Relaxed point defects in SrSnO2 (Pmmn)

Each is one defect in a periodic cell, named by the atoms that it adds and removes. Nearby atoms may have rearranged, and its site needn't be the most stable one. Unless it was free, the lattice is the bulk crystal's, which may come from another functional.

O in place of one Sn atom (O25Sn11Sr12, charge -2), loosely relaxed in r2SCAN+rVV10:
48
Lattice="0 6.1041 -7.275 0 -6.1041 -7.275 -11.0835 0 0" pbc="T T T"
O -4.57 -0.092 -13.23
O -0.898 -0.062 -13.187
O -8.282 -0.048 -13.185
Sn -8.309 -1.519 -11.864
Sn -4.599 -1.537 -11.863
Sn -1.34 -1.446 -11.843
Sn -6.519 1.553 -9.971
O -0.259 0.17 -9.888
Sn -2.287 1.387 -9.852
O -10.377 0.042 -8.759
O -10.283 -3.101 -8.642
O -6.596 -3.132 -8.582
O -6.556 0.104 -8.623
O -6.306 2.968 -8.607
O -2.922 -3.158 -8.538
O -2.918 0.072 -8.469
O -2.494 2.895 -8.52
O -10.004 3.182 -8.495
Sr -8.439 -1.477 -8.204
Sr -4.724 -1.491 -8.074
Sr -1.057 -1.532 -8.092
Sr -4.446 4.514 -8.092
Sr -8.207 4.568 -8.107
Sr -0.736 4.572 -8.063
Sr -10.162 1.649 -6.744
Sr -6.451 -4.585 -6.45
Sr -6.453 1.543 -6.495
Sr -10.162 -4.571 -6.397
Sr -2.755 -4.565 -6.39
Sr -2.743 1.523 -6.416
O -8.392 -0.052 -6.118
O -8.332 -2.929 -5.992
O -0.89 -0.072 -5.977
O -4.576 3.129 -5.964
O -4.645 -2.96 -5.935
O -0.915 -2.939 -5.906
O -4.681 -0.093 -5.898
O -8.199 3.161 -5.944
O -0.849 3.154 -5.775
Sn -8.248 -1.43 -4.702
Sn -4.582 -1.543 -4.556
Sn -0.845 -1.468 -4.578
Sn -10.017 1.542 -2.674
Sn -6.471 1.533 -2.667
Sn -2.912 1.511 -2.62
O -6.255 0.106 -1.317
O -2.667 0.09 -1.279
O -10.004 0.187 -1.25

O in place of one Sn atom (O25Sn11Sr12, charge +1, atomic moments summing to 0.9 μB), loosely relaxed in r2SCAN+rVV10:
48
Lattice="0 6.1041 -7.275 0 -6.1041 -7.275 -11.0835 0 0" pbc="T T T"
O -4.637 -0.093 -13.255
O -8.339 -0.076 -13.237
O -0.937 -0.075 -13.248
Sn -8.328 -1.516 -11.894
Sn -4.601 -1.526 -11.903
Sn -0.89 -1.51 -11.902
Sn -6.485 1.524 -9.971
Sn -2.758 1.525 -9.958
O -10.265 1.523 -9.418
O -10.16 2.661 -8.657
O -10.161 -3.104 -8.601
O -6.48 -3.142 -8.597
O -2.77 -3.14 -8.601
O -6.494 0.087 -8.614
O -2.736 0.088 -8.603
O -10.157 0.389 -8.65
O -6.498 2.961 -8.614
O -2.739 2.962 -8.602
Sr -8.263 -1.551 -8.106
Sr -0.973 -1.558 -8.109
Sr -4.62 -1.514 -8.118
Sr -8.265 4.605 -8.107
Sr -4.623 4.566 -8.119
Sr -0.976 4.611 -8.111
Sr -10.179 -4.578 -6.466
Sr -2.802 -4.579 -6.452
Sr -6.45 1.524 -6.473
Sr -2.753 1.525 -6.465
Sr -6.469 -4.58 -6.447
Sr -10.14 1.527 -6.219
O -8.338 -2.977 -5.963
O -4.637 -2.96 -5.98
O -0.936 -2.977 -5.971
O -8.332 -0.103 -5.987
O -4.595 -0.085 -5.975
O -0.863 -0.106 -5.994
O -4.595 3.135 -5.977
O -8.331 3.155 -5.988
O -0.865 3.159 -5.995
Sn -8.331 -1.537 -4.619
Sn -4.604 -1.527 -4.627
Sn -0.89 -1.541 -4.625
Sn -6.428 1.525 -2.675
Sn -2.761 1.526 -2.68
Sn -10.133 1.529 -2.648
O -10.164 0.055 -1.329
O -6.483 0.089 -1.321
O -2.773 0.088 -1.328

O in place of one Sn atom (O25Sn11Sr12, charge -1, atomic moments summing to 0.9 μB), loosely relaxed in r2SCAN+rVV10:
48
Lattice="0 6.1041 -7.275 0 -6.1041 -7.275 -11.0835 0 0" pbc="T T T"
O -8.29 -0.052 -13.222
O -4.563 -0.1 -13.225
O -0.878 -0.071 -13.201
Sn -8.368 -1.486 -11.868
Sn -4.624 -1.538 -11.863
Sn -1.301 -1.444 -11.845
Sn -6.516 1.548 -9.95
O -0.216 0.208 -9.898
Sn -2.344 1.409 -9.856
O -10.331 0.217 -8.843
O -10.256 -3.075 -8.638
O -6.566 -3.14 -8.592
O -6.532 0.101 -8.604
O -6.35 2.97 -8.588
O -2.856 -3.148 -8.537
O -2.899 0.071 -8.484
O -2.521 2.913 -8.54
O -10.021 3.046 -8.507
Sr -8.386 -1.486 -8.195
Sr -4.702 -1.505 -8.071
Sr -1.037 -1.506 -8.087
Sr -4.471 4.523 -8.097
Sr -8.211 4.57 -8.106
Sr -0.773 4.568 -8.065
Sr -10.175 1.639 -6.555
Sr -6.458 1.538 -6.468
Sr -10.153 -4.573 -6.428
Sr -6.439 -4.585 -6.446
Sr -2.745 -4.57 -6.389
Sr -2.758 1.518 -6.419
O -8.405 -0.059 -6.101
O -8.318 -2.94 -6.006
O -0.883 -0.069 -5.979
O -4.582 3.129 -5.957
O -4.62 -2.97 -5.936
O -0.896 -2.938 -5.916
O -4.669 -0.099 -5.893
O -8.237 3.168 -5.925
O -0.886 3.156 -5.8
Sn -8.302 -1.46 -4.703
Sn -4.555 -1.555 -4.564
Sn -0.817 -1.477 -4.591
Sn -6.472 1.517 -2.664
Sn -10.092 1.556 -2.679
Sn -2.845 1.517 -2.613
O -10.047 0.147 -1.297
O -6.305 0.088 -1.311
O -2.664 0.082 -1.274

Sr in place of one O atom (O23Sn12Sr13, charge +2), loosely relaxed in r2SCAN+rVV10:
48
Lattice="0 6.1041 -7.275 0 -6.1041 -7.275 -11.0835 0 0" pbc="T T T"
O -4.609 -0.217 -13.128
O -0.745 -0.264 -12.626
O -8.524 -0.237 -12.602
Sn -7.642 -1.882 -11.752
Sn -1.642 -1.917 -11.823
Sn -4.636 -1.722 -11.845
Sr -10.201 -0.299 -10.826
Sn -10.113 2.996 -10.403
Sn -6.467 1.582 -9.976
Sn -2.736 1.581 -10.006
O -10.171 -2.317 -9.307
O -2.668 0.021 -8.757
O -6.592 0.036 -8.721
O -2.69 2.945 -8.575
O -6.454 -3.253 -8.509
O -2.817 -3.263 -8.533
O -6.554 2.95 -8.548
O -10.145 3.157 -8.431
Sr -4.631 -1.605 -8.182
Sr -4.619 4.478 -8.072
Sr -8.152 -1.666 -7.974
Sr -1.116 -1.694 -7.989
Sr -8.272 4.625 -7.875
Sr -0.957 4.626 -7.933
Sr -2.782 1.375 -6.573
Sr -6.43 1.39 -6.534
Sr -2.801 -4.655 -6.324
Sr -10.148 -4.558 -6.285
Sr -6.412 -4.642 -6.307
Sr -10.142 1.614 -6.331
O -4.603 -0.2 -6.136
O -4.602 -3.058 -5.983
O -8.382 -0.135 -5.996
O -0.804 -0.146 -6.035
O -4.591 3.002 -5.989
O -1.037 3.041 -6.003
O -8.283 -3.04 -5.944
O -0.93 -3.048 -5.943
O -8.181 3.056 -5.948
Sn -4.577 -1.556 -4.681
Sn -8.022 -1.535 -4.618
Sn -1.142 -1.527 -4.626
Sn -10.148 1.834 -2.78
Sn -6.495 1.378 -2.559
Sn -2.942 1.367 -2.574
O -10.171 0.639 -1.211
O -6.476 0.022 -1.121
O -2.772 0.015 -1.142

Sr in place of one O atom (O23Sn12Sr13, charge +3, atomic moments summing to 0.6 μB), loosely relaxed in r2SCAN+rVV10:
48
Lattice="0 6.1041 -7.275 0 -6.1041 -7.275 -11.0835 0 0" pbc="T T T"
O -4.615 -0.21 -13.112
O -8.521 -0.239 -12.576
O -0.757 -0.25 -12.602
Sn -7.615 -1.887 -11.759
Sn -1.666 -1.908 -11.819
Sn -4.637 -1.719 -11.834
Sr -10.203 -0.33 -10.825
Sn -10.117 2.946 -10.384
Sn -6.499 1.584 -9.978
Sn -2.75 1.58 -10.003
O -10.176 -2.355 -9.332
O -2.673 0.028 -8.757
O -6.591 0.04 -8.727
O -6.559 2.96 -8.564
O -2.68 2.954 -8.589
O -6.451 -3.254 -8.507
O -2.825 -3.265 -8.53
O -10.144 3.153 -8.445
Sr -4.632 -1.603 -8.182
Sr -4.614 4.482 -8.057
Sr -8.149 -1.677 -8
Sr -1.121 -1.699 -8.012
Sr -8.266 4.642 -7.866
Sr -0.957 4.64 -7.912
Sr -2.786 1.396 -6.574
Sr -6.425 1.408 -6.541
Sr -2.811 -4.658 -6.321
Sr -10.153 -4.591 -6.302
Sr -6.414 -4.648 -6.305
Sr -10.146 1.639 -6.327
O -4.604 -0.197 -6.109
O -4.608 -3.045 -5.954
O -8.392 -0.123 -6.016
O -0.81 -0.134 -6.044
O -4.592 3.007 -5.982
O -8.181 3.06 -5.95
O -1.036 3.054 -5.992
O -8.306 -3.036 -5.936
O -0.915 -3.042 -5.944
Sn -4.606 -1.547 -4.662
Sn -1.065 -1.517 -4.652
Sn -8.119 -1.516 -4.641
Sn -10.15 1.796 -2.798
Sn -6.405 1.378 -2.554
Sn -2.893 1.365 -2.573
O -10.16 0.597 -1.23
O -6.465 0.022 -1.121
O -2.767 0.014 -1.139

Sn in place of one O atom (O23Sn13Sr12, charge +2), relaxed in r2SCAN+rVV10:
48
Lattice="0 6.1041 -7.275 0 -6.1041 -7.275 -11.0835 0 0" pbc="T T T"
O -4.625 -0.102 -13.302
O -8.259 -0.079 -13.183
O -0.996 -0.078 -13.183
Sn -4.628 -1.556 -11.97
Sn -7.79 -1.531 -11.917
Sn -1.454 -1.537 -11.921
Sn -10.169 -1.092 -10.371
Sn -10.169 2.026 -10.165
Sn -6.671 1.523 -9.921
Sn -2.466 1.526 -9.911
O -10.176 -2.714 -8.94
O -6.477 -3.179 -8.6
O -2.815 -3.19 -8.623
O -6.517 0.069 -8.585
O -2.761 0.069 -8.608
O -6.539 2.962 -8.59
O -2.708 2.964 -8.595
O -10.164 2.877 -8.413
Sr -4.62 4.527 -8.16
Sr -4.635 -1.528 -8.146
Sr -8.294 4.62 -8.029
Sr -0.94 4.621 -8.026
Sr -8.135 -1.604 -7.891
Sr -1.145 -1.618 -7.916
Sr -6.442 -4.599 -6.455
Sr -2.816 -4.601 -6.471
Sr -6.441 1.492 -6.457
Sr -2.789 1.486 -6.466
Sr -10.165 -4.657 -6.293
Sr -10.156 1.695 -6.216
O -4.622 -2.976 -5.975
O -4.606 -0.132 -5.988
O -0.813 -0.096 -5.974
O -4.605 3.087 -6.021
O -8.328 -2.987 -5.886
O -0.924 -2.997 -5.913
O -8.408 -0.089 -5.923
O -8.188 3.131 -5.922
O -1.041 3.129 -5.924
Sn -4.621 -1.548 -4.618
Sn -0.851 -1.519 -4.587
Sn -8.345 -1.519 -4.545
Sn -6.396 1.483 -2.685
Sn -2.751 1.466 -2.703
Sn -10.156 1.57 -2.717
O -2.764 0.048 -1.341
O -6.475 0.058 -1.331
O -10.169 0.32 -1.219

Sn in place of one O atom (O23Sn13Sr12, charge +4), loosely relaxed in r2SCAN+rVV10:
48
Lattice="0 6.1041 -7.275 0 -6.1041 -7.275 -11.0835 0 0" pbc="T T T"
O -0.857 -0.034 -13.314
O -8.299 -0.044 -13.178
O -4.561 -0.119 -13.119
Sn -5.103 -1.595 -11.973
Sn -0.857 -1.476 -12.031
Sn -8.114 -1.501 -11.888
Sn -10.104 2.333 -10.308
Sn -10.095 -0.833 -9.943
Sn -2.487 1.499 -9.917
Sn -6.804 1.534 -9.822
O -10.159 -2.662 -8.866
O -6.454 -3.21 -8.572
O -2.847 -3.191 -8.628
O -2.763 0.043 -8.615
O -2.684 2.942 -8.598
O -6.56 0.052 -8.543
O -10.138 2.965 -8.476
O -6.531 2.953 -8.498
Sr -4.643 -1.523 -8.11
Sr -4.583 4.485 -8.126
Sr -0.94 4.659 -8.147
Sr -8.276 4.655 -8.021
Sr -8.051 -1.668 -7.758
Sr -1.225 -1.659 -7.844
Sr -6.387 -4.607 -6.398
Sr -2.794 -4.614 -6.432
Sr -10.111 -4.543 -6.425
Sr -6.458 1.469 -6.392
Sr -2.803 1.493 -6.442
Sr -10.152 1.603 -6.359
O -4.582 -2.983 -5.955
O -4.612 -0.13 -5.97
O -0.975 3.136 -5.962
O -0.848 -0.085 -5.939
O -8.274 3.123 -5.864
O -4.622 3.081 -5.926
O -8.248 -3.007 -5.765
O -0.905 -3.001 -5.846
O -8.401 -0.098 -5.837
Sn -4.732 -1.553 -4.612
Sn -0.836 -1.495 -4.559
Sn -8.288 -1.508 -4.459
Sn -10.159 1.672 -2.774
Sn -2.909 1.463 -2.691
Sn -6.446 1.414 -2.613
O -2.797 0.051 -1.33
O -10.099 0.366 -1.33
O -6.401 0.028 -1.223

Sn in place of one O atom (O23Sn13Sr12, charge -2), loosely relaxed in r2SCAN+rVV10:
48
Lattice="0 6.1041 -7.275 0 -6.1041 -7.275 -11.0835 0 0" pbc="T T T"
O -4.622 -0.17 -13.218
O -8.252 -0.07 -13.242
O -0.993 -0.082 -13.249
Sn -4.618 -1.637 -11.868
Sn -8.047 -1.461 -11.823
Sn -1.206 -1.48 -11.837
Sn -10.126 2.767 -10.397
Sn -10.197 0.011 -10.143
Sn -2.588 1.446 -9.907
Sn -6.632 1.473 -9.906
O -2.707 2.911 -8.557
O -6.424 -3.194 -8.534
O -2.828 -3.195 -8.53
O -10.159 -3.127 -8.534
O -6.504 0.041 -8.522
O -2.734 0.028 -8.51
O -6.537 2.923 -8.541
O -10.163 3.032 -8.426
Sr -4.624 -1.53 -8.084
Sr -4.619 4.497 -8.098
Sr -8.205 -1.674 -7.997
Sr -1.037 -1.691 -7.981
Sr -8.268 4.615 -7.986
Sr -0.976 4.615 -8.005
Sr -10.165 -4.632 -6.412
Sr -6.405 -4.626 -6.422
Sr -2.839 -4.633 -6.421
Sr -6.475 1.502 -6.426
Sr -2.741 1.496 -6.433
Sr -10.153 1.628 -6.337
O -8.402 -0.136 -5.976
O -4.604 -0.09 -5.983
O -0.812 -0.149 -5.959
O -4.602 3.065 -6.012
O -8.241 -3.022 -5.93
O -4.622 -2.959 -5.932
O -1.002 -3.034 -5.916
O -0.924 3.146 -5.874
O -8.299 3.154 -5.858
Sn -1.179 -1.556 -4.582
Sn -8.026 -1.545 -4.598
Sn -4.611 -1.501 -4.582
Sn -10.132 1.539 -2.651
Sn -6.368 1.491 -2.664
Sn -2.895 1.494 -2.662
O -10.163 0.086 -1.299
O -6.421 0.058 -1.284
O -2.829 0.058 -1.287

Sn in place of one O atom (O23Sn13Sr12, charge +3, atomic moments summing to 0.6 μB), relaxed in r2SCAN+rVV10:
48
Lattice="0 6.1041 -7.275 0 -6.1041 -7.275 -11.0835 0 0" pbc="T T T"
O -4.62 -0.091 -13.245
O -8.25 -0.069 -13.132
O -0.982 -0.069 -13.146
Sn -7.743 -1.517 -11.887
Sn -4.612 -1.549 -11.933
Sn -1.463 -1.522 -11.899
Sn -10.149 -1.07 -10.371
Sn -10.157 2.235 -10.216
Sn -6.724 1.532 -9.873
Sn -2.512 1.547 -9.901
O -10.17 -2.665 -8.972
O -6.473 -3.168 -8.571
O -2.824 -3.184 -8.605
O -6.534 0.072 -8.555
O -2.752 0.077 -8.602
O -2.697 2.975 -8.567
O -6.547 2.966 -8.544
O -10.156 2.924 -8.408
Sr -4.635 -1.515 -8.118
Sr -4.619 4.525 -8.129
Sr -8.277 4.646 -7.987
Sr -0.948 4.643 -8.001
Sr -8.127 -1.617 -7.853
Sr -1.162 -1.625 -7.911
Sr -6.43 -4.584 -6.422
Sr -2.811 -4.585 -6.443
Sr -6.438 1.494 -6.418
Sr -2.788 1.49 -6.447
Sr -10.155 -4.657 -6.289
Sr -10.152 1.696 -6.217
O -4.614 -2.971 -5.952
O -4.604 -0.125 -5.968
O -0.815 -0.092 -5.963
O -4.606 3.099 -5.977
O -0.901 -2.994 -5.903
O -8.406 -0.087 -5.88
O -8.201 3.139 -5.855
O -1.025 3.139 -5.877
O -8.329 -2.988 -5.834
Sn -4.652 -1.543 -4.6
Sn -0.835 -1.514 -4.587
Sn -8.336 -1.51 -4.507
Sn -2.812 1.464 -2.673
Sn -10.162 1.581 -2.717
Sn -6.392 1.486 -2.641
O -6.457 0.066 -1.284
O -2.767 0.055 -1.304
O -10.153 0.343 -1.216

Sn in place of one O atom (O23Sn13Sr12, charge +1, atomic moments summing to 0.6 μB), loosely relaxed in r2SCAN+rVV10:
48
Lattice="0 6.1041 -7.275 0 -6.1041 -7.275 -11.0835 0 0" pbc="T T T"
O -4.622 -0.118 -13.286
O -8.252 -0.089 -13.188
O -0.988 -0.09 -13.191
Sn -4.622 -1.589 -11.963
Sn -7.797 -1.54 -11.907
Sn -1.436 -1.542 -11.91
Sn -10.17 -1.06 -10.369
Sn -10.176 1.956 -10.097
Sn -6.681 1.528 -9.95
Sn -2.526 1.527 -9.958
O -10.173 -2.689 -8.938
O -6.457 -3.182 -8.575
O -2.82 -3.186 -8.577
O -6.512 0.071 -8.602
O -2.756 0.072 -8.616
O -6.54 2.962 -8.6
O -2.697 2.963 -8.61
O -10.159 2.891 -8.377
Sr -4.631 -1.519 -8.154
Sr -4.615 4.518 -8.163
Sr -8.291 4.617 -8.035
Sr -0.939 4.619 -8.037
Sr -8.117 -1.604 -7.909
Sr -1.149 -1.61 -7.927
Sr -6.444 1.497 -6.486
Sr -2.785 1.492 -6.495
Sr -6.432 -4.607 -6.44
Sr -2.813 -4.608 -6.441
Sr -10.16 -4.667 -6.263
Sr -10.156 1.697 -6.218
O -4.608 3.082 -6.051
O -4.622 -2.968 -5.975
O -4.61 -0.128 -6.002
O -0.817 -0.099 -5.98
O -8.324 -2.987 -5.905
O -0.918 -2.993 -5.92
O -8.409 -0.095 -5.946
O -8.193 3.132 -5.928
O -1.036 3.13 -5.93
Sn -8.336 -1.523 -4.559
Sn -4.628 -1.538 -4.621
Sn -0.855 -1.521 -4.586
Sn -6.4 1.489 -2.678
Sn -2.8 1.485 -2.681
Sn -10.161 1.588 -2.711
O -6.461 0.061 -1.317
O -2.769 0.058 -1.319
O -10.161 0.339 -1.206

Sn in place of one O atom (O23Sn13Sr12, charge -1, atomic moments summing to 0.6 μB), loosely relaxed in r2SCAN+rVV10:
48
Lattice="0 6.1041 -7.275 0 -6.1041 -7.275 -11.0835 0 0" pbc="T T T"
O -8.25 -0.063 -13.263
O -0.995 -0.07 -13.264
O -4.622 -0.148 -13.24
Sn -4.622 -1.585 -11.87
Sn -8.038 -1.432 -11.837
Sn -1.211 -1.441 -11.841
Sn -10.148 2.791 -10.429
Sn -10.179 -0.069 -10.138
Sn -6.606 1.466 -9.88
Sn -2.606 1.457 -9.882
O -6.436 -3.191 -8.565
O -2.815 -3.196 -8.568
O -10.157 -3.132 -8.554
O -6.51 0.037 -8.504
O -2.73 0.031 -8.503
O -6.534 2.919 -8.53
O -2.721 2.916 -8.54
O -10.17 2.993 -8.457
Sr -4.621 -1.531 -8.087
Sr -4.622 4.503 -8.091
Sr -8.212 -1.673 -7.974
Sr -1.03 -1.687 -7.973
Sr -8.272 4.603 -7.992
Sr -0.974 4.605 -8
Sr -10.164 -4.631 -6.425
Sr -6.405 -4.62 -6.443
Sr -2.841 -4.624 -6.445
Sr -6.471 1.504 -6.402
Sr -2.748 1.501 -6.412
Sr -10.155 1.628 -6.318
O -4.604 -0.092 -5.974
O -4.603 3.082 -5.974
O -8.244 -3.028 -5.919
O -4.621 -2.963 -5.95
O -0.998 -3.035 -5.913
O -8.397 -0.133 -5.948
O -0.818 -0.142 -5.946
O -8.292 3.157 -5.831
O -0.93 3.151 -5.829
Sn -8.025 -1.553 -4.59
Sn -1.188 -1.556 -4.586
Sn -4.614 -1.517 -4.592
Sn -10.121 1.523 -2.652
Sn -6.377 1.482 -2.672
Sn -2.864 1.475 -2.674
O -2.815 0.046 -1.306
O -10.165 0.073 -1.307
O -6.432 0.051 -1.304

Sn in place of one Sr atom (O24Sn13Sr11, charge +2), relaxed in r2SCAN+rVV10:
48
Lattice="0 6.1041 -7.275 0 -6.1041 -7.275 -11.0835 0 0" pbc="T T T"
O -8.668 0.138 -13.349
O -0.567 0.139 -13.341
O -4.622 -0.091 -13.248
Sn -4.622 -1.535 -11.891
Sn -8.527 -1.322 -11.93
Sn -0.735 -1.316 -11.915
Sn -10.182 1.522 -9.923
Sn -6.529 1.524 -9.925
Sn -2.709 1.524 -9.922
O -6.506 -3.142 -8.57
O -2.737 -3.143 -8.564
O -10.164 0.081 -8.559
O -6.5 0.089 -8.574
O -2.74 0.089 -8.57
O -10.162 2.962 -8.56
O -6.5 2.959 -8.572
O -2.738 2.958 -8.569
O -10.168 -3.285 -8.417
Sr -8.317 -1.512 -8.119
Sr -4.62 -1.51 -8.117
Sr -0.924 -1.513 -8.11
Sr -8.319 4.56 -8.115
Sr -4.618 4.559 -8.115
Sr -0.919 4.56 -8.106
Sn -10.161 -4.585 -6.657
Sr -6.477 -4.581 -6.468
Sr -2.768 -4.581 -6.459
Sr -10.162 1.525 -6.429
Sr -6.471 1.522 -6.412
Sr -2.76 1.523 -6.409
O -8.676 -3.19 -6.078
O -0.561 -3.19 -6.071
O -4.621 -2.962 -5.972
O -4.613 -0.078 -5.96
O -4.613 3.126 -5.962
O -8.333 -0.23 -5.924
O -0.899 -0.234 -5.914
O -8.333 3.283 -5.92
O -0.9 3.288 -5.91
Sn -8.528 -1.727 -4.659
Sn -0.735 -1.733 -4.645
Sn -4.618 -1.519 -4.613
Sn -10.161 1.511 -2.651
Sn -6.495 1.524 -2.653
Sn -2.733 1.523 -2.646
O -6.505 0.084 -1.296
O -2.733 0.085 -1.289
O -10.167 0.214 -1.141

Sn in place of one Sr atom (O24Sn13Sr11, charge +1, atomic moments summing to 0.5 μB), relaxed in r2SCAN+rVV10:
48
Lattice="0 6.1041 -7.275 0 -6.1041 -7.275 -11.0835 0 0" pbc="T T T"
O -8.666 0.138 -13.355
O -0.565 0.135 -13.338
O -4.622 -0.086 -13.247
Sn -4.661 -1.533 -11.889
Sn -8.57 -1.343 -11.939
Sn -0.743 -1.344 -11.921
Sn -10.17 1.523 -9.934
Sn -6.451 1.522 -9.921
Sn -2.762 1.528 -9.916
O -6.506 -3.143 -8.555
O -2.741 -3.144 -8.55
O -10.168 0.077 -8.576
O -6.491 0.088 -8.562
O -2.751 0.09 -8.559
O -10.166 2.966 -8.571
O -6.494 2.955 -8.56
O -2.754 2.957 -8.551
O -10.17 -3.28 -8.421
Sr -8.317 -1.508 -8.122
Sr -4.62 -1.517 -8.101
Sr -0.926 -1.513 -8.115
Sr -8.316 4.556 -8.125
Sr -4.62 4.566 -8.101
Sr -0.924 4.56 -8.113
Sn -10.162 -4.58 -6.656
Sr -6.486 -4.578 -6.45
Sr -2.76 -4.58 -6.441
Sr -10.161 1.521 -6.444
Sr -6.484 1.52 -6.404
Sr -2.751 1.523 -6.398
O -8.667 -3.189 -6.079
O -0.564 -3.19 -6.074
O -4.617 -2.968 -5.975
O -8.345 -0.215 -5.954
O -4.611 -0.074 -5.961
O -4.617 3.123 -5.959
O -0.886 -0.216 -5.943
O -8.342 3.272 -5.947
O -0.884 3.266 -5.938
Sn -8.535 -1.705 -4.663
Sn -0.698 -1.708 -4.654
Sn -4.602 -1.522 -4.614
Sn -10.121 1.514 -2.655
Sn -6.499 1.523 -2.644
Sn -2.735 1.521 -2.637
O -6.506 0.086 -1.278
O -2.738 0.087 -1.27
O -10.173 0.214 -1.14
